Relaxed structures: I-4 ZnGa2Te4(001) on I-42d AgGaSe2(101)

2 cells of ZnGa2Te4(001) on 2 of AgGaSe2(101), with [010] along [010]; the film is strained by +4.4% and +0.1% in the plane and −2.1% along its normal. The learned potential PET-MAD placed the film on the substrate, for up to three pairs of terminations. DFT then relaxed up to 6 Å on each side of the interface, with the rest of the substrate held and the rest of the film rigid, and the same atoms of each slab alone.

The interface (20 Ag, 36 Ga, 40 Se, 32 Te and 8 Zn atoms), relaxed in r2SCAN+rVV10:
136
Lattice="5.9815 0 0 0 12.4817 0 0 0 64" pbc="T T F"
Se 4.583 3.966 7.575
Se 1.592 10.207 7.575
Se 1.618 1.597 8.395
Se 4.609 7.838 8.395
Ga 5.629 5.726 8.665
Ga 2.638 11.967 8.665
Ga 2.992 3.384 9.25
Ga 0.001 9.625 9.25
Se 1.634 5.357 9.88
Se 4.625 11.598 9.88
Ag 0.161 1.218 10.551
Ag 3.152 7.459 10.551
Se 4.273 2.935 11.27
Se 1.282 9.176 11.27
Ag 0 4.845 11.89
Ag 2.991 11.086 11.89
Se 1.495 0.619 12.745
Se 4.486 6.859 12.745
Ga 2.991 2.449 13.24
Ga 0 8.69 13.24
Se 1.679 4.367 13.896
Se 4.67 10.608 13.896
Ga 0 0.045 14.552
Ga 2.991 6.286 14.552
Se 4.486 1.875 15.047
Se 1.495 8.116 15.047
Ag 0 3.882 15.865
Ag 2.991 10.123 15.865
Se 4.302 5.801 16.521
Se 1.311 12.041 16.521
Ag 2.991 1.478 17.177
Ag 0 7.719 17.177
Se 1.495 3.485 17.995
Se 4.486 9.726 17.995
Ga 2.991 5.315 18.49
Ga 0 11.556 18.49
Se 4.67 0.993 19.146
Se 1.679 7.234 19.146
Ga 0 2.912 19.802
Ga 2.991 9.152 19.802
Se 4.486 4.742 20.297
Se 1.495 10.983 20.297
Ag 2.991 0.508 21.115
Ag 0 6.749 21.115
Se 1.311 2.426 21.771
Se 4.302 8.667 21.771
Ag 2.991 4.345 22.427
Ag 0 10.586 22.427
Se 4.486 0.111 23.245
Se 1.495 6.352 23.245
Ga 0 1.941 23.74
Ga 2.991 8.182 23.74
Se 4.67 3.86 24.396
Se 1.679 10.1 24.396
Ga 0 5.778 25.052
Ga 2.991 12.019 25.052
Se 1.495 1.368 25.547
Se 4.486 7.609 25.547
Ag 2.991 3.374 26.365
Ag 0 9.615 26.365
Se 1.311 5.293 27.021
Se 4.302 11.534 27.021
Ag 5.823 1.089 27.585
Ag 3.041 7.187 27.717
Se 4.452 3.104 28.485
Se 1.502 9.189 28.528
Ga 0.036 4.859 29.039
Ga 2.99 11.061 28.985
Se 1.614 0.511 29.433
Se 4.668 6.74 29.765
Ga 2.939 2.36 30.206
Ga 0.014 8.686 30.384
Se 4.519 10.544 30.825
Se 1.397 4.156 30.907
Ag 3.299 5.807 31.799
Ag 0.194 12.447 31.778
Se 4.168 1.749 32.132
Ag 2.163 10.591 32.224
Se 1.54 8.032 32.252
Ag 5.491 3.98 32.925
Ga 2.309 0.472 33.198
Te 3.885 5.585 34.502
Te 0.653 8.808 34.61
Te 1.054 2.313 34.678
Te 4.141 11.604 34.659
Ga 2.66 3.842 36.054
Zn 5.619 6.793 36.051
Ga 2.615 10.043 36.072
Zn 5.575 0.703 36.222
Te 1.215 5.422 37.643
Te 4.038 8.408 37.596
Te 3.974 2.228 37.678
Te 1.22 11.632 37.673
Ga 5.588 3.809 38.995
Ga 5.588 10.05 38.995
Te 1.175 2.168 40.348
Te 4.019 5.448 40.347
Te 1.175 8.409 40.348
Te 4.019 11.688 40.347
Ga 5.584 0.689 41.89
Zn 2.596 3.81 41.896
Ga 5.584 6.929 41.89
Zn 2.596 10.051 41.896
Te 4.185 2.315 43.441
Te 1.006 5.304 43.441
Te 4.185 8.556 43.441
Te 1.006 11.545 43.441
Ga 2.597 0.689 44.782
Ga 2.597 6.93 44.782
Te 1.028 2.327 46.134
Te 4.166 5.288 46.135
Te 1.028 8.568 46.134
Te 4.166 11.529 46.135
Zn 5.587 0.69 47.684
Ga 2.593 3.809 47.677
Zn 5.587 6.931 47.684
Ga 2.593 10.05 47.677
Te 3.997 2.184 49.228
Te 1.195 5.436 49.228
Te 3.997 8.424 49.228
Te 1.195 11.676 49.228
Ga 5.588 3.809 50.569
Ga 5.588 10.05 50.569
Te 1.133 2.187 51.911
Te 4.067 11.703 51.886
Te 3.993 5.397 51.988
Te 1.164 8.467 52.039
Ga 5.588 0.696 53.455
Zn 2.466 3.843 53.517
Zn 2.765 10.05 53.505
Ga 5.545 6.891 53.562
Te 3.593 1.711 55.033
Te 1.617 12.171 55.024
Te 0.945 5.264 55.116
Te 4.21 8.558 55.121
Ga 1.715 7.744 56.414

The strained slab of I-4 ZnGa2Te4(001) alone (16 Ga, 32 Te and 8 Zn atoms), relaxed in r2SCAN+rVV10:
56
Lattice="5.9815 0 0 0 12.4817 0 0 0 35.84" pbc="T T F"
Te 0.921 8.637 6.945
Te 4.257 5.186 6.952
Te 0.859 2.506 7.117
Te 4.287 11.35 7.106
Ga 2.576 0.687 7.645
Zn 5.575 6.921 8.444
Ga 2.659 4.032 8.577
Ga 2.502 9.811 8.568
Zn 5.567 0.678 8.717
Te 1.282 11.666 10.146
Te 3.876 2.176 10.151
Te 1.159 5.478 10.173
Te 4.004 8.366 10.166
Ga 5.574 3.797 11.461
Ga 5.574 10.038 11.461
Te 1.161 2.156 12.813
Te 4.006 5.436 12.812
Te 1.161 8.397 12.813
Te 4.006 11.677 12.812
Ga 5.571 0.677 14.355
Zn 2.583 3.798 14.362
Ga 5.571 6.917 14.355
Zn 2.583 10.039 14.362
Te 4.172 2.303 15.906
Te 0.992 5.292 15.906
Te 4.172 8.544 15.906
Te 0.992 11.533 15.906
Ga 2.584 0.677 17.248
Ga 2.584 6.918 17.248
Te 1.015 2.315 18.599
Te 4.152 5.276 18.6
Te 1.015 8.556 18.599
Te 4.152 11.517 18.6
Zn 5.573 0.678 20.149
Ga 2.58 3.797 20.142
Zn 5.573 6.919 20.149
Ga 2.58 10.038 20.142
Te 3.983 2.172 21.693
Te 1.181 5.424 21.693
Te 3.983 8.412 21.693
Te 1.181 11.664 21.693
Ga 5.574 3.797 23.035
Ga 5.574 10.038 23.035
Te 1.119 2.175 24.376
Te 4.054 11.691 24.352
Te 3.979 5.385 24.453
Te 1.15 8.455 24.504
Ga 5.575 0.684 25.92
Zn 2.452 3.831 25.983
Ga 5.531 6.879 26.028
Zn 2.752 10.038 25.97
Te 3.58 1.699 27.498
Te 1.604 12.159 27.49
Te 0.932 5.253 27.582
Te 4.197 8.546 27.586
Ga 1.701 7.732 28.879

The interface (20 Ag, 36 Ga, 40 Se, 32 Te and 8 Zn atoms), relaxed in r2SCAN+rVV10:
136
Lattice="5.9815 0 0 0 12.4817 0 0 0 64" pbc="T T F"
Se 3.884 0.16 7.474
Se 0.893 6.401 7.474
Ag 2.8 4.954 8.021
Ag 5.791 11.195 8.021
Ag 5.674 1.465 8.808
Ag 2.684 7.706 8.808
Se 4.622 3.883 9.301
Se 1.631 10.124 9.301
Ga 0.081 5.856 9.636
Ga 3.072 12.097 9.636
Se 1.711 1.488 10.409
Se 4.702 7.729 10.409
Ga 2.996 3.444 11.051
Ga 0.005 9.684 11.051
Se 1.492 5.259 11.535
Se 4.483 11.5 11.535
Ag 0 1.016 12.356
Ag 2.991 7.256 12.356
Se 4.302 2.934 13.012
Se 1.311 9.175 13.012
Ag 0 4.853 13.668
Ag 2.991 11.094 13.668
Se 1.495 0.619 14.486
Se 4.486 6.859 14.486
Ga 2.991 2.449 14.981
Ga 0 8.69 14.981
Se 1.679 4.367 15.637
Se 4.67 10.608 15.637
Ga 0 0.045 16.293
Ga 2.991 6.286 16.293
Se 4.486 1.875 16.788
Se 1.495 8.116 16.788
Ag 0 3.882 17.606
Ag 2.991 10.123 17.606
Se 4.302 5.801 18.262
Se 1.311 12.041 18.262
Ag 2.991 1.478 18.918
Ag 0 7.719 18.918
Se 1.495 3.485 19.736
Se 4.486 9.726 19.736
Ga 2.991 5.315 20.231
Ga 0 11.556 20.231
Se 4.67 0.993 20.887
Se 1.679 7.234 20.887
Ga 0 2.912 21.543
Ga 2.991 9.152 21.543
Se 4.486 4.742 22.038
Se 1.495 10.983 22.038
Ag 2.991 0.508 22.856
Ag 0 6.749 22.856
Se 1.311 2.426 23.512
Se 4.302 8.667 23.512
Ag 2.991 4.345 24.168
Ag 0 10.586 24.168
Se 4.486 0.111 24.986
Se 1.495 6.352 24.986
Ga 0 1.941 25.481
Ga 2.991 8.182 25.481
Se 4.67 3.86 26.137
Se 1.679 10.1 26.137
Ga 0 5.778 26.793
Ga 2.991 12.019 26.793
Se 1.495 1.368 27.288
Se 4.486 7.609 27.288
Ag 5.694 9.807 27.88
Ag 3.103 3.305 28.197
Se 1.359 5.244 28.771
Se 4.299 11.773 28.774
Ag 0.171 1.112 29.514
Ag 3.058 7.234 29.542
Se 1.406 9.292 29.834
Se 4.476 2.942 30.457
Ga 2.879 11.054 30.57
Ga 0.014 4.831 30.74
Se 4.78 6.71 31.473
Se 1.565 0.373 31.57
Ga 0.279 8.596 31.873
Ga 2.985 2.168 32.26
Se 4.238 10.248 32.387
Se 1.875 4.409 32.466
Ga 2.22 9.093 33.412
Te 4.124 1.324 34.501
Te 0.555 4.981 34.656
Te 0.865 10.965 34.746
Te 3.908 7.671 34.844
Ga 2.44 0 36.128
Zn 5.388 2.999 36.086
Ga 2.371 6.172 36.263
Zn 5.389 9.382 36.291
Te 1.016 1.616 37.694
Te 3.851 4.536 37.704
Te 1.002 7.817 37.791
Te 3.783 10.896 37.767
Ga 5.402 6.215 39.088
Ga 5.402 12.456 39.088
Te 3.833 1.613 40.44
Te 0.989 4.574 40.441
Te 3.833 7.854 40.44
Te 0.989 10.815 40.441
Ga 5.398 3.095 41.982
Zn 2.41 6.217 41.989
Ga 5.398 9.335 41.982
Zn 2.41 12.457 41.989
Te 0.82 1.469 43.534
Te 4 4.721 43.533
Te 0.82 7.71 43.534
Te 4 10.962 43.533
Ga 2.411 3.095 44.875
Ga 2.411 9.336 44.875
Te 3.98 1.454 46.228
Te 0.843 4.734 46.227
Te 3.98 7.694 46.228
Te 0.843 10.974 46.227
Zn 5.401 3.096 47.776
Ga 2.408 6.215 47.769
Zn 5.401 9.337 47.776
Ga 2.408 12.456 47.769
Te 1.009 1.601 49.32
Te 3.811 4.59 49.321
Te 1.009 7.842 49.32
Te 3.811 10.831 49.321
Ga 5.402 6.215 50.662
Ga 5.402 12.456 50.662
Te 3.881 7.869 51.979
Te 0.947 10.834 52.004
Te 3.807 1.563 52.081
Te 0.978 4.632 52.132
Ga 5.402 9.343 53.548
Zn 2.28 0.009 53.61
Zn 2.579 6.215 53.597
Ga 5.359 3.056 53.655
Te 1.431 8.337 55.117
Te 3.408 10.358 55.126
Te 0.759 1.43 55.209
Te 4.024 4.723 55.214
Ga 1.529 3.909 56.507
